Relaxed structures from a DFT study of N on Si's site in Si (Fd-3m)

They can include metastable forms and reference structures, such as a clean host or a free molecule. Learned potentials proposed many of the starting structures, and made any amorphous part.

A periodic cell (NSi255, charge +1), relaxed in HSE06:
256
Lattice="-10.8781 10.8781 10.8781 10.8781 -10.8781 10.8781 10.8781 10.8781 -10.8781" pbc="T T T"
Si 9.518 9.517 -9.519
Si 8.158 10.878 -8.158
Si 6.799 9.518 -6.798
Si 12.231 9.513 -6.801
Si 8.153 8.153 -5.44
Si 13.595 8.158 -5.439
Si 5.452 10.879 -5.426
Si 10.877 10.876 -5.439
Si 14.955 4.102 -4.057
Si 6.792 6.788 -4.085
Si 12.235 6.798 -4.079
Si 4.08 9.518 -4.079
Si 9.517 9.516 -4.079
Si 6.821 12.237 -4.057
Si 4.081 14.957 -4.079
Si 16.316 2.726 -2.714
Si 8.153 5.434 -2.725
Si 13.593 5.474 -2.684
Si 5.438 8.153 -2.724
Si 10.872 8.153 -2.723
Si 2.719 10.878 -2.719
Si 8.193 10.875 -2.684
Si 5.445 13.597 -2.714
Si 14.958 1.36 -1.36
Si 6.792 4.073 -1.37
Si 12.235 4.079 -1.36
Si 4.077 6.776 -1.382
Si 9.513 6.794 -1.364
Si 1.359 9.517 -1.36
Si 6.798 9.516 -1.36
Si 12.233 9.514 -1.364
Si 4.079 12.239 -1.36
Si -0.001 0.002 0.001
Si 5.439 -0.002 0.001
Si 2.717 2.72 0.001
Si 8.153 2.719 -0.006
Si 13.595 2.719 0
Si 5.438 5.434 -0.006
Si 10.872 5.436 -0.005
Si 2.719 8.146 -0.013
Si 8.155 8.153 -0.005
Si 0 10.88 0
Si 5.438 10.876 0
Si 2.718 13.611 -0.013
Si 9.518 -1.36 1.359
Si 1.353 1.366 1.362
Si 6.799 1.361 1.36
Si 12.231 1.358 1.354
Si 17.677 1.36 1.359
Si 4.08 4.08 1.36
Si 9.517 4.079 1.357
Si 14.954 4.079 1.363
Si 1.359 6.799 1.359
Si 6.798 6.798 1.357
Si 12.233 6.794 1.356
Si -1.36 9.521 1.363
Si 4.077 9.513 1.354
Si 9.513 9.514 1.356
Si 1.361 12.244 1.354
Si 6.798 12.235 1.363
Si 4.079 14.958 1.359
Si 1.358 17.677 1.36
Si 10.877 -2.719 2.721
Si 16.317 -2.719 2.718
Si 2.719 0 2.72
Si 8.158 0 2.72
Si 13.597 0 2.72
Si -0.013 2.733 2.719
Si 5.451 2.733 2.72
Si 10.877 2.719 2.718
Si 16.317 2.719 2.721
Si 2.719 5.439 2.72
Si 13.597 5.442 2.72
Si 8.193 5.474 2.716
Si 0 8.158 2.721
Si 5.438 8.159 2.718
Si 10.954 8.235 2.691
Si 2.719 10.878 2.72
Si 8.161 10.878 2.72
Si 0 13.598 2.718
Si 5.438 13.598 2.721
Si 2.719 16.317 2.72
Si -0.014 19.024 2.72
Si 4.08 -4.079 4.08
Si 9.517 -4.079 4.082
Si 6.799 -1.361 4.08
Si 12.231 -1.358 4.085
Si -1.361 1.361 4.08
Si 4.085 1.366 4.078
Si 9.517 1.36 4.08
Si 14.963 1.358 4.085
Si -4.079 4.079 4.082
Si 1.358 4.08 4.08
Si 6.821 4.102 4.078
Si 12.24 4.079 4.077
Si -1.36 6.798 4.082
Si 4.079 6.799 4.08
Si 9.574 6.855 4.076
Si -4.076 9.514 4.084
Si 1.361 9.513 4.085
Si 6.798 9.521 4.077
Si -1.361 12.235 4.077
Si 4.077 12.244 4.085
Si 1.359 14.958 4.08
Si -1.383 17.654 4.078
Si 5.438 -5.434 5.445
Si 10.872 -5.436 5.445
Si 8.153 -2.719 5.445
Si 13.595 -2.719 5.439
Si 5.439 0.002 5.439
Si -2.715 2.719 5.445
Si 2.721 2.72 5.439
Si 8.163 2.726 5.439
Si 13.599 2.719 5.439
Si -5.434 5.436 5.445
Si 0 5.434 5.445
Si 5.444 5.444 5.439
Si 10.888 5.452 5.429
Si -2.717 8.153 5.445
Si 8.171 8.169 5.429
Si 0 10.876 5.439
Si 5.438 10.88 5.439
Si -2.733 13.588 5.429
Si -0.007 16.312 5.439
Si 10.864 -0.001 5.452
Si 2.718 8.146 5.452
Si 2.719 13.611 5.452
Si 12.241 6.855 6.743
Si 9.574 9.522 6.743
Si -4.136 12.234 6.743
Si 9.513 -6.794 6.804
Si 6.792 -4.073 6.81
Si 12.235 -4.079 6.8
Si 4.076 -1.357 6.799
Si 9.495 -1.358 6.822
Si 1.362 1.357 6.799
Si 6.799 1.362 6.799
Si 12.236 1.36 6.799
Si -1.354 4.073 6.809
Si 4.081 4.08 6.799
Si 9.524 4.09 6.793
Si -4.075 6.794 6.804
Si 1.361 6.776 6.822
Si 6.809 6.805 6.793
Si -6.795 9.514 6.803
Si -1.36 9.516 6.799
Si 4.079 9.517 6.799
Si 1.359 12.239 6.799
Si 6.798 12.24 6.799
Si -1.371 14.951 6.793
Si 13.593 -5.474 8.124
Si 13.601 5.474 8.124
Si 10.887 8.169 8.146
Si -2.755 10.874 8.124
Si 8.193 10.882 8.124
Si -5.45 13.588 8.146
Si 10.872 -8.153 8.162
Si 8.152 -5.433 8.164
Si 5.428 -2.709 8.172
Si 10.871 -2.719 8.164
Si 2.719 0 8.162
Si 8.123 0.004 8.194
Si 0.009 2.71 8.172
Si 5.444 2.725 8.156
Si 10.878 2.726 8.154
Si -2.715 5.434 8.164
Si 2.723 5.404 8.194
Si 8.163 5.445 8.153
Si -5.434 8.153 8.162
Si 0 8.153 8.164
Si 5.444 8.159 8.154
Si 2.719 10.878 8.159
Si -0.007 13.597 8.154
Si 9.517 -9.516 9.518
Si 6.792 -6.788 9.525
Si 12.235 -6.798 9.518
Si 9.507 -4.073 9.525
Si 4.083 1.364 9.514
Si 9.518 1.362 9.518
Si -4.069 4.073 9.525
Si 6.803 4.084 9.514
Si 12.239 4.102 9.496
Si -6.797 6.798 9.518
Si -1.354 6.788 9.525
Si 4.081 6.799 9.518
Si 9.524 6.805 9.508
Si -9.516 9.521 9.518
Si -4.079 9.516 9.518
Si 1.358 9.518 9.518
Si 6.821 9.52 9.496
Si -6.802 12.235 9.518
Si -1.383 12.237 9.496
Si 4.075 -4.023 9.575
Si 6.742 -1.356 9.575
Si -1.304 1.356 9.575
Si 1.363 4.023 9.575
Si 8.153 -8.152 10.879
Si 5.428 -5.426 10.888
Si 10.871 -5.434 10.879
Si 8.145 -2.709 10.888
Si -2.707 2.71 10.888
Si 8.161 2.725 10.873
Si -5.434 5.434 10.879
Si 0.009 5.426 10.888
Si 5.444 5.442 10.873
Si 10.878 5.444 10.872
Si -8.157 8.158 10.879
Si -2.715 8.153 10.879
Si 2.721 8.159 10.878
Si 8.163 8.159 10.872
Si -0.014 10.879 10.865
Si 5.451 10.878 10.865
Si 2.69 -2.643 10.955
Si 0.076 -0.028 10.955
Si 5.361 0.029 10.955
Si 2.747 2.643 10.955
Si 9.495 -6.776 12.239
Si 6.742 -4.023 12.242
Si 6.802 1.364 12.234
Si -1.304 4.023 12.242
Si 4.083 4.084 12.234
Si 9.518 4.08 12.235
Si -4.057 6.776 12.239
Si 1.362 6.799 12.241
Si 6.799 6.799 12.235
Si -6.793 9.513 12.24
Si 4.085 9.52 12.232
Si 3.881 -1.162 12.436
Si 1.557 1.162 12.436
Si 8.123 -5.404 13.601
Si 5.362 -2.643 13.626
N 2.719 0 13.598
Si 8.155 0 13.598
Si 0.076 2.643 13.626
Si 5.362 2.643 13.57
Si -2.685 5.404 13.601
Si 2.719 5.436 13.598
Si 8.123 5.404 13.594
Si -5.427 8.146 13.597
Si 1.556 -1.163 14.76
Si 3.881 1.162 14.76
Si 4.083 -4.084 14.962
Si -1.365 1.364 14.962
Si 6.742 4.023 14.954
Si -4.08 4.08 14.96
Si 1.355 4.084 14.962
Si 4.076 6.799 14.955
Si 2.747 -2.643 16.241
Si 0.076 0.028 16.241
Si 5.362 -0.028 16.241
Si 2.691 2.643 16.241
Si -2.723 2.725 16.323
Si 5.428 5.426 16.307
Si 4.075 4.023 17.621
Si 1.355 1.364 17.681
Si 2.719 0 19.034

A periodic cell (NSi255, net moment 1 μB), relaxed in HSE06:
256
Lattice="-10.8781 10.8781 10.8781 10.8781 -10.8781 10.8781 10.8781 10.8781 -10.8781" pbc="T T T"
Si 10.878 10.875 -10.874
Si 9.515 9.516 -9.515
Si 8.157 10.877 -8.153
Si 14.95 6.802 -6.799
Si 6.798 9.517 -6.793
Si 12.227 9.512 -6.798
Si 16.309 5.441 -5.442
Si 8.155 8.154 -5.433
Si 13.591 8.159 -5.436
Si 5.455 10.882 -5.42
Si 10.877 10.877 -5.432
Si 6.792 6.788 -4.085
Si 12.23 6.798 -4.076
Si 4.081 9.521 -4.076
Si 9.521 9.515 -4.07
Si 4.082 14.967 -4.082
Si 6.826 12.236 -4.047
Si 16.309 2.716 -2.717
Si 8.154 5.437 -2.721
Si 13.594 5.423 -2.735
Si 5.44 8.156 -2.722
Si 10.88 8.164 -2.706
Si 2.719 10.883 -2.719
Si 8.204 10.88 -2.669
Si 5.442 13.603 -2.716
Si 14.95 1.359 -1.356
Si 20.391 1.358 -1.35
Si 1.361 4.084 -1.35
Si 6.792 4.073 -1.37
Si 12.23 4.082 -1.36
Si 17.677 4.071 -1.361
Si 4.079 6.794 -1.364
Si 9.515 6.799 -1.359
Si 14.971 6.773 -1.385
Si 1.359 9.525 -1.356
Si 6.802 9.518 -1.357
Si 4.079 12.244 -1.359
Si 5.438 0.001 0
Si 16.319 0.001 -0.003
Si 2.722 2.719 0.004
Si 8.155 2.725 -0.004
Si 13.591 2.722 0.001
Si 19.034 2.716 0.007
Si 0.003 5.441 0.007
Si 5.44 5.437 -0.002
Si 16.321 5.428 -0.004
Si 10.881 5.453 0.006
Si 13.615 8.126 -0.032
Si 2.718 8.156 -0.003
Si 8.159 8.16 0.002
Si -0.003 10.884 0.001
Si 5.438 10.879 0
Si 2.715 13.616 -0.016
Si 4.081 -1.362 1.361
Si 9.515 -1.357 1.358
Si 14.959 -1.359 1.358
Si 1.364 1.354 1.363
Si 6.798 1.366 1.359
Si 12.227 1.361 1.354
Si 17.673 1.359 1.366
Si -1.35 4.068 1.362
Si 4.081 4.082 1.363
Si 9.521 4.089 1.357
Si 14.955 4.08 1.362
Si 1.359 6.802 1.366
Si 6.802 6.801 1.36
Si 12.249 6.821 1.359
Si -1.361 9.52 1.362
Si 4.078 9.516 1.358
Si 9.518 9.521 1.363
Si 1.358 12.248 1.354
Si 6.8 12.237 1.363
Si 4.076 14.96 1.358
Si 1.353 17.677 1.359
Si 5.441 -2.722 2.72
Si 10.878 -2.716 2.717
Si 16.316 -2.72 2.721
Si 2.722 -0.004 2.724
Si 8.157 0.005 2.719
Si 13.6 0.004 2.716
Si 0.007 2.712 2.725
Si 5.454 2.738 2.724
Si 10.877 2.726 2.719
Si 16.316 2.722 2.726
Si -2.705 5.423 2.723
Si 2.719 5.44 2.725
Si 8.204 5.489 2.721
Si 13.6 5.451 2.717
Si -0.003 8.159 2.726
Si 5.438 8.159 2.721
Si 10.99 8.293 2.71
Si 2.714 10.874 2.716
Si 8.162 10.886 2.728
Si -0.008 13.598 2.719
Si 5.435 13.597 2.717
Si 2.714 16.318 2.719
Si -0.019 19.02 2.724
Si 9.513 -4.07 4.078
Si 6.795 -1.354 4.079
Si 12.242 -1.357 4.074
Si -1.361 1.36 4.086
Si 4.085 1.37 4.08
Si 9.517 1.366 4.08
Si 14.963 1.361 4.09
Si -4.08 4.082 4.086
Si 1.359 4.079 4.086
Si 6.826 4.111 4.078
Si 12.242 4.089 4.075
Si -1.364 6.798 4.086
Si 4.079 6.799 4.085
Si 9.597 6.881 4.065
Si 1.358 9.512 4.09
Si 6.8 9.521 4.078
Si -1.37 12.233 4.075
Si 4.076 12.232 4.074
Si 1.353 14.957 4.079
Si 6.789 14.962 4.078
Si -1.393 17.649 4.078
Si 8.156 -2.713 5.436
Si 13.6 -2.716 5.439
Si 5.438 0.006 5.442
Si 10.885 0.005 5.432
Si 2.72 2.72 5.446
Si 8.162 2.732 5.441
Si 13.598 2.726 5.44
Si 5.442 5.442 5.445
Si 10.89 5.466 5.427
Si -2.734 8.164 5.436
Si 8.173 8.169 5.432
Si -0.008 10.877 5.44
Si 5.435 10.875 5.439
Si -2.747 13.585 5.426
Si 2.714 13.59 5.432
Si -0.013 16.313 5.441
Si 10.862 -5.416 5.454
Si -2.716 2.721 5.452
Si -0.002 5.435 5.452
Si 2.715 8.142 5.458
Si 8.135 13.612 5.454
Si 12.252 6.881 6.72
Si -4.162 12.223 6.72
Si 9.509 -6.79 6.807
Si 6.799 -4.08 6.791
Si 12.239 -4.07 6.804
Si 4.077 -1.358 6.8
Si 9.528 -1.358 6.788
Si 1.364 1.355 6.808
Si 6.799 1.367 6.802
Si 12.237 1.366 6.799
Si -1.352 4.071 6.818
Si 4.082 4.076 6.808
Si 9.526 4.099 6.79
Si -4.08 6.799 6.802
Si 1.361 6.771 6.831
Si 6.809 6.805 6.793
Si -1.37 9.515 6.796
Si 4.076 9.516 6.802
Si 9.533 9.528 6.784
Si 1.353 12.238 6.799
Si 6.789 12.236 6.804
Si -1.38 14.949 6.79
Si 4.076 14.946 6.788
Si 5.442 -2.724 8.148
Si 8.173 0.003 8.143
Si 13.595 5.489 8.113
Si 10.885 8.169 8.144
Si -2.77 10.88 8.113
Si -5.45 13.59 8.144
Si 10.862 -8.144 8.182
Si 8.153 -5.434 8.164
Si 13.594 -5.447 8.151
Si 10.881 -2.713 8.161
Si 2.722 -0.003 8.171
Si 0.012 2.707 8.185
Si 5.433 2.716 8.172
Si 10.876 2.732 8.155
Si -2.718 5.437 8.163
Si 2.717 5.393 8.209
Si 8.16 5.443 8.157
Si -5.441 8.16 8.158
Si -0.006 8.154 8.162
Si 5.441 8.157 8.156
Si 2.714 10.877 8.159
Si 8.166 10.881 8.151
Si -0.013 13.599 8.155
Si 9.526 -4.08 9.517
Si 1.371 -1.361 9.541
Si 6.824 -1.374 9.493
Si 4.079 1.348 9.541
Si 9.514 1.367 9.518
Si -4.07 4.073 9.525
Si 6.798 4.082 9.519
Si 12.239 4.111 9.49
Si -6.799 6.801 9.515
Si -1.354 6.788 9.525
Si 4.079 6.795 9.521
Si 9.524 6.805 9.508
Si -9.518 9.521 9.517
Si -4.082 9.518 9.515
Si 1.353 9.517 9.519
Si 6.803 9.518 9.514
Si -6.802 12.237 9.517
Si -1.393 12.236 9.49
Si -1.281 1.345 9.601
Si 1.373 4 9.601
Si 5.47 -0.018 10.846
Si 8.169 -2.724 10.874
Si -2.705 2.712 10.889
Si 8.144 2.716 10.884
Si -5.437 5.437 10.876
Si 0.007 5.424 10.889
Si 5.437 5.438 10.88
Si 10.872 5.442 10.874
Si -8.161 8.159 10.878
Si -2.718 8.156 10.876
Si 2.717 8.158 10.879
Si 8.16 8.157 10.876
Si -0.019 10.882 10.862
Si 0.112 -0.01 11.013
Si 2.728 2.607 11.013
Si 4.187 -1.469 12.129
Si 6.824 -4.105 12.224
Si 6.776 1.348 12.237
Si -1.345 4.064 12.248
Si 4.076 4.079 12.241
Si 9.508 4.076 12.235
Si -4.075 6.794 12.238
Si 1.36 6.797 12.241
Si 6.796 6.795 12.238
Si 1.504 1.215 12.581
Si 5.47 -2.752 13.58
Si 8.146 -0.003 13.595
Si 5.304 2.607 13.588
Si 0.007 2.711 13.634
Si -2.712 5.431 13.601
Si 2.711 5.435 13.606
Si 8.108 5.393 13.599
N 2.386 0.333 13.931
Si 1.504 -1.017 14.813
Si 3.736 1.215 14.813
Si 4.079 -4.057 14.946
Si 6.776 -1.361 14.946
Si 6.716 4 14.943
Si -1.384 1.384 14.981
Si 1.335 4.102 14.981
Si 4.076 6.797 14.956
Si 2.728 -2.585 16.204
Si 5.304 -0.009 16.204
Si 5.433 -5.425 16.314
Si 0.007 0.036 16.309
Si 2.683 2.712 16.309
Si 5.428 5.424 16.31
Si 4.076 -1.357 17.677
Si 1.335 1.384 17.7
Si 4.069 4.064 17.662
Si 2.711 0.008 19.032

A periodic cell (NSi255, charge -1), relaxed in HSE06:
256
Lattice="-10.8781 10.8781 10.8781 10.8781 -10.8781 10.8781 10.8781 10.8781 -10.8781" pbc="T T T"
Si 10.878 10.874 -10.874
Si 9.514 9.515 -9.515
Si 8.157 10.878 -8.153
Si 14.949 6.803 -6.797
Si 6.8 9.517 -6.791
Si 12.228 9.511 -6.795
Si 10.866 5.435 -5.436
Si 16.308 5.441 -5.441
Si 8.159 8.155 -5.43
Si 13.591 8.161 -5.432
Si 5.455 10.883 -5.42
Si 6.793 6.787 -4.086
Si 12.231 6.797 -4.072
Si 4.082 9.522 -4.076
Si 9.527 9.513 -4.063
Si 6.829 12.236 -4.046
Si 10.866 2.723 -2.723
Si 16.308 2.717 -2.717
Si 8.157 5.439 -2.72
Si 13.6 5.424 -2.734
Si 5.442 8.157 -2.721
Si 10.893 8.169 -2.695
Si 2.719 10.884 -2.718
Si 8.209 10.881 -2.667
Si 5.442 13.606 -2.72
Si 14.949 1.361 -1.355
Si 6.793 4.072 -1.371
Si 12.231 4.086 -1.361
Si 17.676 4.072 -1.359
Si 4.08 6.799 -1.36
Si 9.521 6.8 -1.358
Si 14.964 6.778 -1.38
Si 1.357 9.526 -1.355
Si 6.805 9.518 -1.356
Si 4.08 12.245 -1.361
Si 20.389 1.358 -1.347
Si 1.36 4.086 -1.347
Si 5.439 0.002 -0.001
Si 16.316 0.002 0
Si 2.723 2.719 0.004
Si 8.159 2.728 -0.003
Si 13.591 2.727 0.002
Si 19.034 2.717 0.008
Si 0.002 5.441 0.008
Si 5.442 5.437 -0.002
Si 10.893 5.463 0.01
Si 2.717 8.159 0
Si 8.165 8.162 0.004
Si 5.44 10.88 0
Si 2.714 13.616 -0.017
Si 2.717 19.036 -0.001
Si 12.273 6.845 1.341
Si 4.08 -1.361 1.36
Si 9.514 -1.356 1.357
Si 14.958 -1.36 1.359
Si 1.366 1.353 1.363
Si 6.8 1.367 1.358
Si 12.228 1.363 1.353
Si 17.672 1.362 1.368
Si -1.348 4.067 1.366
Si 4.082 4.083 1.363
Si 9.527 4.095 1.355
Si 14.956 4.089 1.361
Si 1.357 6.803 1.368
Si 6.805 6.802 1.36
Si 4.079 9.517 1.359
Si 9.525 9.523 1.365
Si 1.356 12.248 1.353
Si 6.802 12.237 1.363
Si 4.075 14.961 1.357
Si 1.352 17.675 1.358
Si 5.438 -2.719 2.721
Si 10.878 -2.716 2.716
Si 16.317 -2.721 2.722
Si 2.723 -0.004 2.725
Si 8.157 0.006 2.72
Si 13.601 0.006 2.716
Si 0.009 2.71 2.725
Si 5.455 2.738 2.725
Si 10.879 2.73 2.719
Si 16.314 2.727 2.725
Si -2.706 5.425 2.717
Si 2.719 5.44 2.726
Si 8.209 5.491 2.723
Si 13.602 5.466 2.715
Si -0.008 8.161 2.725
Si 5.44 8.158 2.722
Si 11.007 8.3 2.709
Si 2.713 10.874 2.716
Si 8.165 10.887 2.729
Si -0.011 13.596 2.719
Si 5.435 13.597 2.716
Si 2.713 16.318 2.72
Si -0.019 19.02 2.725
Si 9.511 -4.067 4.078
Si 6.794 -1.352 4.081
Si 12.244 -1.357 4.073
Si -1.359 1.359 4.088
Si 4.086 1.369 4.083
Si 9.519 1.368 4.079
Si 14.964 1.363 4.089
Si -4.078 4.086 4.085
Si 1.36 4.078 4.088
Si 6.829 4.112 4.078
Si 12.246 4.095 4.07
Si -1.367 6.797 4.085
Si 4.08 6.797 4.087
Si 9.606 6.888 4.059
Si 1.356 9.511 4.089
Si 6.802 9.521 4.078
Si -1.377 12.229 4.07
Si 4.076 12.231 4.073
Si 1.351 14.956 4.079
Si 6.786 14.964 4.078
Si -1.393 17.646 4.078
Si 8.156 -2.711 5.437
Si 13.601 -2.716 5.438
Si 0.001 -0.001 5.45
Si 5.436 0.006 5.447
Si 10.887 0.005 5.43
Si 2.72 2.718 5.45
Si 8.161 2.731 5.443
Si 13.598 2.73 5.438
Si 5.442 5.438 5.448
Si 10.892 5.468 5.425
Si -2.745 8.169 5.424
Si 8.176 8.168 5.431
Si -0.011 10.877 5.438
Si 5.435 10.874 5.438
Si -2.749 13.583 5.425
Si 2.714 13.588 5.43
Si 10.862 -5.413 5.455
Si -2.717 2.723 5.451
Si -0.004 5.436 5.451
Si 2.714 8.142 5.458
Si 8.132 13.613 5.455
Si 12.257 6.888 6.711
Si -4.169 12.218 6.711
Si 9.509 -6.79 6.808
Si 6.798 -4.079 6.792
Si 12.238 -4.067 6.806
Si 4.077 -1.359 6.809
Si 9.53 -1.354 6.787
Si 1.368 1.351 6.815
Si 6.8 1.366 6.806
Si 12.238 1.368 6.798
Si -1.35 4.069 6.82
Si 4.084 4.07 6.815
Si 9.528 4.1 6.789
Si 14.962 4.095 6.79
Si -4.081 6.8 6.796
Si 1.36 6.768 6.832
Si 6.81 6.804 6.792
Si -1.376 9.513 6.789
Si 4.075 9.515 6.802
Si 9.524 9.531 6.793
Si 1.351 12.237 6.798
Si 6.786 12.237 6.806
Si -1.381 14.947 6.789
Si 4.073 14.945 6.787
Si 8.172 -0.003 8.145
Si 13.594 5.491 8.108
Si 10.885 8.168 8.141
Si -2.772 10.881 8.108
Si -5.449 13.59 8.141
Si 10.862 -8.143 8.184
Si 8.153 -5.434 8.164
Si 13.594 -5.439 8.158
Si 5.446 -2.727 8.153
Si 10.88 -2.711 8.161
Si 2.723 -0.005 8.185
Si 0.014 2.705 8.188
Si 5.428 2.704 8.183
Si 10.874 2.731 8.155
Si -2.72 5.439 8.16
Si 2.716 5.389 8.211
Si 8.158 5.44 8.158
Si -5.443 8.162 8.152
Si -0.009 8.155 8.158
Si 5.44 8.155 8.157
Si 2.713 10.878 8.16
Si 8.159 10.881 8.158
Si 9.525 -4.079 9.519
Si 6.818 -1.367 9.499
Si 9.511 1.366 9.517
Si -4.068 4.072 9.523
Si 6.797 4.076 9.519
Si 12.239 4.112 9.488
Si -6.799 6.802 9.511
Si -1.353 6.787 9.523
Si 4.079 6.792 9.522
Si 9.525 6.804 9.507
Si -4.083 9.518 9.511
Si 1.352 9.517 9.517
Si 6.798 9.517 9.518
Si -6.802 12.237 9.514
Si -1.393 12.236 9.488
Si 1.395 -1.379 9.564
Si -1.272 1.34 9.608
Si 4.098 1.324 9.565
Si 1.379 3.991 9.608
Si 5.446 -5.445 10.87
Si 2.811 -2.717 10.881
Si 8.163 -2.727 10.87
Si 5.434 -0.093 10.882
Si 10.87 0.006 10.881
Si -2.702 2.712 10.888
Si 8.133 2.704 10.888
Si -5.438 5.437 10.874
Si 0.007 5.421 10.888
Si 5.435 5.432 10.882
Si 10.869 5.438 10.875
Si -2.719 8.157 10.874
Si 2.717 8.157 10.878
Si 8.16 8.155 10.876
Si -0.019 10.883 10.861
Si 0.128 -0.011 11.02
Si 2.729 2.591 11.02
Si 6.818 -4.099 12.231
Si 9.508 -1.359 12.239
Si 6.752 1.324 12.219
Si 4.074 4.072 12.243
Si 9.502 4.07 12.233
Si -4.08 6.799 12.237
Si 1.36 6.795 12.241
Si 6.795 6.792 12.238
Si 4.031 -1.314 12.285
Si -1.354 4.073 12.25
Si 1.49 1.229 12.6
Si 5.435 -2.716 13.505
Si 8.131 -0.005 13.593
Si 5.297 2.591 13.587
Si -0.005 2.724 13.633
Si -2.72 5.438 13.601
Si 2.71 5.432 13.607
Si 8.106 5.389 13.601
N 2.265 0.454 14.052
Si 1.491 -0.998 14.826
Si 3.717 1.229 14.827
Si 4.098 -4.033 14.921
Si 6.752 -1.379 14.921
Si 6.709 3.992 14.938
Si -1.384 1.387 14.985
Si 1.332 4.103 14.985
Si 4.076 6.795 14.956
Si 2.73 -2.578 16.188
Si 5.297 -0.011 16.189
Si 5.428 -5.415 16.302
Si -0.005 0.035 16.321
Si 2.684 2.724 16.322
Si 5.429 5.421 16.31
Si 4.074 -1.355 17.669
Si 1.332 1.387 17.701
Si 4.066 4.074 17.671
Si 2.71 0.009 19.029
Si 1.36 -1.357 20.393
